Relaxed crystal structures

SrB2C2 (P4/mbm), relaxed in r2SCAN:
{"group": "P4/mbm", "cell": {"a": 5.391, "c": 4.097}, "sites": [["Sr", "2a", 0, 0, 0], ["B", "4h", 0.3603, 0.8603, 0.5], ["C", "4h", 0.1582, 0.6582, 0.5]]}

BaB2C2 (P4/mbm), relaxed in r2SCAN:
{"group": "P4/mbm", "cell": {"a": 5.423, "c": 4.523}, "sites": [["Ba", "2a", 0, 0, 0], ["B", "4h", 0.3597, 0.8597, 0.5], ["C", "4h", 0.1573, 0.6573, 0.5]]}

CaB2C2 (I4/mcm), relaxed in r2SCAN:
{"group": "I4/mcm", "cell": {"a": 5.343, "c": 14.895}, "sites": [["Ca", "4a", 0, 0, 0.25], ["Ca", "4c", 0, 0, 0], ["B", "16l", 0.3613, 0.8613, 0.1261], ["C", "16l", 0.1595, 0.6595, 0.1261]]}

SrB2C2 (I4/mcm), relaxed in r2SCAN:
{"group": "I4/mcm", "cell": {"a": 5.393, "c": 16.343}, "sites": [["Sr", "4a", 0, 0, 0.25], ["Sr", "4c", 0, 0, 0], ["B", "16l", 0.3603, 0.8603, 0.1254], ["C", "16l", 0.1583, 0.6583, 0.1254]]}

RaB2C2 (P4/mbm), relaxed in r2SCAN:
{"group": "P4/mbm", "cell": {"a": 5.443, "c": 4.728}, "sites": [["Ra", "2a", 0, 0, 0], ["B", "4h", 0.3594, 0.8594, 0.5], ["C", "4h", 0.1568, 0.6568, 0.5]]}
